Relaxed structures: F-43m ScPtSb(110) on F-43m SiC(110)

1 cell of ScPtSb(110) on 2 of SiC(110), with [1-10] along [001]; the film is strained by −2.9% and −2.9% in the plane and +2.5% along its normal. The learned potential PET-MAD placed the film on the substrate, for up to three pairs of terminations. DFT then relaxed up to 6 Å on each side of the interface, with the rest of the substrate held and the rest of the film rigid, and the same atoms of each slab alone.

The interface (24 C, 10 Pt, 10 Sb, 10 Sc and 24 Si atoms), relaxed in r2SCAN+rVV10:
78
Lattice="0 4.3503 0 -6.1523 0 0 0 0 53.76" pbc="T T F"
C -3.079 1.129 6.913
C -0.002 1.129 6.913
Si -4.618 1.952 7.15
Si -1.542 1.952 7.15
Si -3.077 0.003 8.382
Si -0.001 0.003 8.382
C -4.616 3.291 8.42
C -1.54 3.291 8.42
C -3.078 1.085 9.964
C -0.002 1.085 9.964
Si -4.616 2.173 9.991
Si -1.539 2.173 9.991
Si -3.077 0.003 11.505
Si -0.001 0.003 11.505
C -4.616 3.267 11.509
C -1.54 3.267 11.509
C -3.076 1.088 13.043
C 0 1.088 13.043
Si -4.614 2.175 13.043
Si -1.538 2.175 13.043
Si -3.076 0 14.582
Si 0 0 14.582
C -4.614 3.263 14.582
C -1.538 3.263 14.582
C -3.076 1.088 16.12
C 0 1.088 16.12
Si -4.614 2.175 16.12
Si -1.538 2.175 16.12
Si -3.076 0 17.658
Si 0 0 17.658
C -4.614 3.263 17.658
C -1.538 3.263 17.658
C -3.075 1.088 19.197
C -0.001 1.085 19.2
Si -4.617 2.175 19.192
Si -1.535 2.173 19.2
C -4.616 3.259 20.721
C -1.534 3.26 20.747
Si -6.15 4.349 20.744
Si -3.075 4.336 20.724
C -3.072 1.102 22.256
C -0.001 1.093 22.291
Si -4.615 2.167 22.262
Si -1.536 2.164 22.29
C -4.6 3.229 23.742
Si -3.128 4.293 23.703
C -1.554 3.337 23.777
Si -6.102 4.328 23.83
Sb -1.426 2.627 25.919
Sc -4.462 2.688 25.87
Pt -5.976 0.549 26.137
Sb -4.493 0.509 28.322
Sc -1.381 0.5 28.323
Pt -2.92 2.685 28.329
Pt -5.986 0.494 30.619
Sc -4.41 2.67 30.592
Sb -1.392 2.67 30.596
Sb -4.479 0.493 32.891
Sc -1.347 0.493 32.893
Pt -2.9 2.668 32.893
Pt -5.976 0.493 35.19
Sc -4.423 2.669 35.19
Sb -1.402 2.668 35.189
Sb -4.479 0.493 37.486
Sc -1.347 0.493 37.487
Pt -2.9 2.668 37.487
Pt -5.976 0.493 39.785
Sc -4.423 2.669 39.784
Sb -1.402 2.668 39.783
Sb -4.479 0.493 42.08
Sc -1.347 0.493 42.082
Pt -2.9 2.668 42.082
Pt -5.986 0.494 44.372
Sc -4.432 2.67 44.381
Sb -1.383 2.67 44.364
Pt -3 2.672 46.495
Sc -1.418 0.499 46.592
Sb -4.591 0.495 46.873

The strained slab of F-43m ScPtSb(110) alone (10 Pt, 10 Sb and 10 Sc atoms), relaxed in r2SCAN+rVV10:
30
Lattice="0 4.3503 0 -6.1523 0 0 0 0 34.56" pbc="T T F"
Sb -1.562 2.628 6.735
Sc -4.537 2.628 7.039
Pt -6.091 0.453 7.148
Sc -1.375 0.453 9.235
Sb -4.473 0.453 9.256
Pt -2.954 2.628 9.269
Pt -5.988 0.453 11.541
Sc -4.436 2.628 11.543
Sb -1.413 2.628 11.533
Sb -4.482 0.452 13.827
Sc -1.35 0.453 13.829
Pt -2.903 2.628 13.829
Pt -5.979 0.453 16.126
Sc -4.426 2.628 16.126
Sb -1.405 2.627 16.125
Sb -4.482 0.452 18.422
Sc -1.35 0.453 18.423
Pt -2.903 2.628 18.423
Pt -5.979 0.453 20.721
Sc -4.426 2.628 20.72
Sb -1.405 2.627 20.719
Sb -4.482 0.452 23.017
Sc -1.35 0.453 23.018
Pt -2.903 2.628 23.018
Pt -5.989 0.454 25.308
Sc -4.435 2.63 25.317
Sb -1.386 2.629 25.299
Pt -3.003 2.632 27.431
Sc -1.421 0.458 27.528
Sb -4.594 0.455 27.809
